Relaxed point defects in PbMoO4 (I41/a)

Each is one defect in a periodic cell, named by the atoms that it adds and removes. Nearby atoms may have rearranged, and its site needn't be the most stable one. Unless it was free, the lattice is the bulk crystal's, which may come from another functional.

La in place of one Pb atom (LaMo28O112Pb27, charge +1), relaxed in r2SCAN+rVV10:
168
Lattice="0 -5.428 -11.9645 -2.714 13.5699 -5.9823 13.5699 -2.714 5.9823" pbc="T T T"
O -1.951 8.227 -15.466
O 0.768 2.803 -14.443
O -0.764 5.334 -14.448
O 0.729 8.233 -14.401
Pb 2.712 1.356 -13.458
Mo 0.004 4.07 -13.462
Pb 2.723 6.782 -13.459
O 1.267 -0.596 -12.478
O -1.265 3.309 -12.481
O 4.17 3.307 -12.478
O 1.268 4.837 -12.48
O 6.698 4.835 -12.477
O -1.317 8.76 -12.421
O 1.264 2.125 -11.455
O -1.253 6.024 -11.458
O 9.594 6.014 -11.451
O 1.255 7.557 -11.458
O 1.269 -3.319 -11.448
O 4.161 0.591 -11.444
O 6.696 2.123 -11.446
O 4.166 6.019 -11.445
Mo -0.001 -4.075 -10.466
Mo 5.425 -4.071 -10.463
Pb 2.717 -1.358 -10.474
Pb 8.143 -1.359 -10.463
Mo -0.001 1.36 -10.472
Mo 5.426 1.357 -10.463
Pb 2.712 4.071 -10.471
Pb 8.138 4.077 -10.469
Mo -0.008 6.804 -10.474
Mo 5.433 6.784 -10.465
O 6.185 -5.339 -9.481
O 4.656 -2.81 -9.477
O 0.765 0.092 -9.488
O 6.192 0.091 -9.482
O 11.62 0.09 -9.499
O -0.765 2.629 -9.492
O 4.66 2.623 -9.483
O 10.093 2.624 -9.497
O 6.202 5.522 -9.48
O 0.755 5.553 -9.481
O -0.809 8.114 -9.544
O 4.675 8.054 -9.482
O 8.909 -5.336 -8.455
O 7.377 -2.803 -8.458
O 3.476 0.092 -8.459
O 8.907 0.101 -8.459
O 1.946 2.62 -8.453
O 7.379 2.628 -8.46
O 3.48 5.519 -8.46
O 1.943 8.052 -8.464
O -1.974 10.891 -8.511
O 1.943 -2.807 -8.435
O 8.916 5.52 -8.437
O 7.416 8.05 -8.421
Pb 10.857 -6.779 -7.473
Mo 8.142 -4.068 -7.475
Pb 5.429 -1.355 -7.481
Pb 10.857 -1.357 -7.482
Pb -0.002 -1.321 -7.512
Mo 2.713 1.353 -7.473
Mo 8.143 1.364 -7.475
Pb 10.859 4.035 -7.513
Pb 0.003 4.073 -7.476
Pb 5.425 4.069 -7.481
Mo 2.715 6.786 -7.48
Pb 5.431 9.507 -7.477
Mo 2.687 -4.07 -7.443
Mo 8.172 6.784 -7.446
Pb 0.038 9.498 -7.447
O 6.877 -4.834 -6.492
O 12.304 -4.838 -6.493
O 3.949 -3.3 -6.472
O 9.409 -3.304 -6.494
O 1.447 0.578 -6.49
O 6.875 0.597 -6.498
O 3.98 2.12 -6.495
O 9.409 2.138 -6.493
O 1.451 6.022 -6.497
O 6.909 6.015 -6.476
O 3.982 7.55 -6.499
O -1.449 7.558 -6.52
O 1.453 11.448 -6.492
O 9.46 7.523 -6.439
O 9.415 -6.022 -5.463
O 6.874 -2.118 -5.465
O 12.302 -2.12 -5.47
O 3.95 -0.602 -5.471
O 9.409 -0.585 -5.469
O 1.445 3.304 -5.47
O 6.908 3.318 -5.472
O 3.983 4.835 -5.466
O 1.454 8.733 -5.466
O 6.892 8.73 -5.475
O -1.444 10.261 -5.48
O 3.986 10.264 -5.465
O 1.39 -2.173 -5.41
O 9.47 4.886 -5.412
Pb 5.45 -4.068 -4.482
Pb 10.856 -4.068 -4.491
Mo 2.699 -1.369 -4.481
Mo 8.143 -1.351 -4.486
Pb 10.857 1.342 -4.493
Pb -0.001 1.375 -4.49
Pb 5.429 1.357 -4.484
Mo 2.714 4.068 -4.488
Mo 8.16 4.083 -4.483
Pb 0.002 6.778 -4.481
Pb 5.411 6.784 -4.482
La 10.857 6.785 -4.485
Mo 2.72 9.501 -4.483
Mo 8.154 9.483 -4.491
Pb 0.003 12.214 -4.485
O 8.96 8.174 -3.563
O 12.808 -5.521 -3.499
O 3.481 -2.609 -3.494
O 8.908 -2.617 -3.504
O 1.944 -0.109 -3.495
O 7.378 -0.086 -3.503
O 3.476 2.801 -3.505
O 8.912 2.823 -3.496
O 1.95 5.334 -3.506
O 7.379 5.327 -3.498
O 3.487 8.236 -3.501
O 1.952 10.767 -3.504
O 6.196 -2.622 -2.473
O 11.623 -2.615 -2.479
O 4.667 -0.088 -2.475
O 10.093 -0.081 -2.477
O 0.764 2.8 -2.477
O 6.191 2.805 -2.478
O 11.626 2.838 -2.499
O -0.764 5.333 -2.478
O 4.664 5.336 -2.476
O 10.118 5.387 -2.536
O 6.21 8.232 -2.48
O 4.669 10.765 -2.475
Mo 5.432 -1.353 -1.493
Mo 10.856 -1.349 -1.495
Pb 2.715 1.359 -1.491
Pb 8.138 1.358 -1.49
Mo 0 4.068 -1.495
Mo 5.426 4.069 -1.494
Mo 10.857 4.1 -1.527
Pb 8.108 6.783 -1.463
Mo 5.435 9.498 -1.497
Mo 10.856 9.468 -1.525
O 9.591 3.343 -0.552
O 9.591 -2.114 -0.514
O 1.264 -0.63 -0.549
O 6.698 -0.588 -0.511
O 12.125 -0.587 -0.514
O 4.158 3.303 -0.514
O 6.691 4.838 -0.51
O 9.59 8.727 -0.535
O 12.108 -3.304 0.504
O 4.157 0.59 0.522
O 9.588 0.604 0.508
O 6.69 2.125 0.52
O 12.118 2.129 0.506
O 9.593 6.021 0.501
Pb 8.145 -1.352 1.498
Mo 10.856 1.361 1.491
Mo 10.858 6.783 1.485
O 10.105 -2.837 2.485
O 11.62 0.091 2.471
O 10.091 2.627 2.471
O 12.802 -2.84 3.485

La in place of one Pb atom (LaMo10O40Pb9, charge +1), relaxed in HSE06:
60
Lattice="8.1419 2.714 -5.9823 -2.714 8.1419 -5.9823 8.1419 2.714 5.9823" pbc="T T T"
O 6.168 10.94 -9.508
O 7.399 8.007 -8.486
O 8.843 10.945 -8.404
Mo 8.149 6.745 -7.525
Pb 5.433 9.459 -7.512
O 9.415 7.483 -6.566
O 6.889 6.034 -6.536
O 3.975 7.537 -6.515
O 6.872 3.332 -5.46
O 3.945 4.806 -5.472
O 9.41 4.806 -5.462
O 6.896 8.745 -5.466
O 1.49 8.764 -5.47
O 9.394 10.231 -5.476
O 4.043 10.299 -5.399
Mo 2.701 4.052 -4.486
Mo 8.143 4.068 -4.492
Pb -0.001 6.803 -4.498
Pb 5.434 6.765 -4.497
Pb 10.842 6.777 -4.486
Mo 2.735 9.513 -4.486
Mo 8.132 9.514 -4.496
Pb 10.877 12.213 -4.488
O 7.35 10.826 -3.585
O 3.477 2.822 -3.512
O 1.98 5.31 -3.509
O 7.407 5.338 -3.523
O 3.456 8.253 -3.509
O 8.88 8.267 -3.511
O 12.837 10.723 -3.509
O 0.722 2.738 -2.532
O 11.612 8.233 -2.473
O 6.177 8.269 -2.498
O 10.102 10.75 -2.476
O 6.185 2.81 -2.448
O 4.732 5.338 -2.424
O 10.103 5.328 -2.447
Pb 2.752 1.359 -1.479
Mo 5.467 4.072 -1.464
Mo 10.821 4.067 -1.461
Pb 2.72 6.781 -1.497
Pb 8.14 6.819 -1.529
Pb 13.534 6.778 -1.474
Mo 5.426 9.532 -1.54
Mo 10.859 9.495 -1.503
O 4.158 8.796 -0.581
O 6.686 10.249 -0.555
O 4.205 3.323 -0.505
O 9.535 3.35 -0.466
O 6.754 4.787 -0.468
O 12.087 4.816 -0.503
O 9.601 8.743 -0.529
O 4.182 6.047 0.51
O 6.674 7.543 0.509
O 9.536 5.979 0.582
La 8.144 4.069 1.488
Mo 5.446 6.766 1.484
O 6.234 5.457 2.394
O 4.675 2.606 2.468
O 7.426 2.676 3.444

La in place of one Pb atom (LaMo10O40Pb9, atomic moments summing to 0.9 μB), loosely relaxed in HSE06:
60
Lattice="8.1419 2.714 -5.9823 -2.714 8.1419 -5.9823 8.1419 2.714 5.9823" pbc="T T T"
O 6.167 10.942 -9.509
O 7.385 7.995 -8.477
O 8.84 10.941 -8.388
Pb 5.415 9.436 -7.585
Mo 8.148 6.736 -7.521
O 9.41 7.479 -6.563
O 6.884 6.024 -6.539
O 3.981 7.543 -6.515
O 6.894 3.325 -5.475
O 3.95 4.815 -5.464
O 9.405 4.798 -5.486
O 6.895 8.728 -5.457
O 1.51 8.77 -5.498
O 9.388 10.234 -5.476
O 4.03 10.308 -5.401
Mo 2.707 4.048 -4.487
Mo 8.149 4.074 -4.499
Pb -0.037 6.732 -4.492
Pb 5.436 6.764 -4.499
Pb 10.88 6.847 -4.482
Mo 2.733 9.51 -4.487
Mo 8.12 9.525 -4.495
Pb 10.938 12.182 -4.495
O 7.338 10.829 -3.573
O 12.791 10.845 -3.57
O 3.472 2.836 -3.49
O 1.975 5.296 -3.505
O 7.396 5.346 -3.544
O 3.464 8.248 -3.518
O 8.879 8.301 -3.496
O 0.732 2.735 -2.522
O 6.179 2.817 -2.455
O 11.624 8.25 -2.467
O 6.179 8.262 -2.504
O 10.099 10.762 -2.466
O 4.726 5.347 -2.43
O 10.084 5.317 -2.437
Pb 2.754 1.361 -1.475
Mo 5.459 4.077 -1.473
Mo 10.814 4.066 -1.452
Pb 8.119 6.83 -1.458
Pb 13.55 6.794 -1.541
Mo 5.433 9.524 -1.544
Mo 10.859 9.506 -1.498
Pb 2.74 6.765 -1.435
O 4.173 8.776 -0.582
O 6.697 10.243 -0.569
O 4.197 3.327 -0.513
O 6.748 4.802 -0.493
O 12.078 4.831 -0.508
O 9.608 8.743 -0.527
O 9.532 3.342 -0.448
O 4.075 6.001 0.566
O 9.535 5.976 0.583
O 6.79 7.575 0.568
La 8.121 4.077 1.481
Mo 5.444 6.768 1.489
O 6.262 5.358 2.347
O 4.666 2.6 2.47
O 7.421 2.664 3.448

La in place of one Pb atom (LaMo10O40Pb9, charge -1), loosely relaxed in HSE06:
60
Lattice="8.1419 2.714 -5.9823 -2.714 8.1419 -5.9823 8.1419 2.714 5.9823" pbc="T T T"
O 6.179 10.932 -9.499
O 7.376 7.996 -8.495
O 8.863 10.909 -8.4
Mo 8.153 6.744 -7.532
Pb 5.436 9.463 -7.509
O 6.887 6.003 -6.559
O 9.426 7.49 -6.565
O 3.97 7.541 -6.516
O 6.883 3.309 -5.466
O 3.942 4.811 -5.461
O 9.411 4.81 -5.465
O 1.48 8.737 -5.459
O 6.896 8.709 -5.475
O 9.425 10.243 -5.452
O 4.059 10.312 -5.372
Mo 2.697 4.04 -4.476
Mo 8.148 4.057 -4.493
Pb -0.004 6.798 -4.49
Pb 5.439 6.762 -4.48
Pb 10.838 6.764 -4.491
Mo 2.735 9.505 -4.474
Mo 8.127 9.509 -4.506
Pb 10.881 12.201 -4.492
O 7.334 10.836 -3.598
O 3.504 2.824 -3.501
O 1.964 5.327 -3.52
O 7.401 5.32 -3.519
O 3.473 8.208 -3.529
O 8.891 8.252 -3.523
O 12.826 10.716 -3.519
O 0.751 2.729 -2.53
O 11.616 8.233 -2.464
O 6.191 8.269 -2.509
O 10.095 10.733 -2.47
O 6.199 2.797 -2.42
O 4.72 5.35 -2.418
O 10.089 5.319 -2.424
Pb 2.74 1.355 -1.473
Mo 10.838 4.049 -1.454
Pb 2.723 6.774 -1.494
Pb 8.14 6.797 -1.529
Pb 13.55 6.763 -1.481
Mo 5.422 9.516 -1.536
Mo 10.858 9.487 -1.495
Mo 5.46 4.069 -1.449
O 4.143 8.77 -0.575
O 6.697 10.257 -0.569
O 4.206 3.292 -0.485
O 9.541 3.313 -0.467
O 6.769 4.805 -0.471
O 12.087 4.826 -0.486
O 9.606 8.724 -0.528
O 4.163 6.012 0.529
O 6.672 7.559 0.496
O 9.523 5.956 0.594
La 8.146 4.059 1.491
Mo 5.455 6.753 1.476
O 6.256 5.428 2.388
O 4.647 2.58 2.493
O 7.402 2.675 3.46
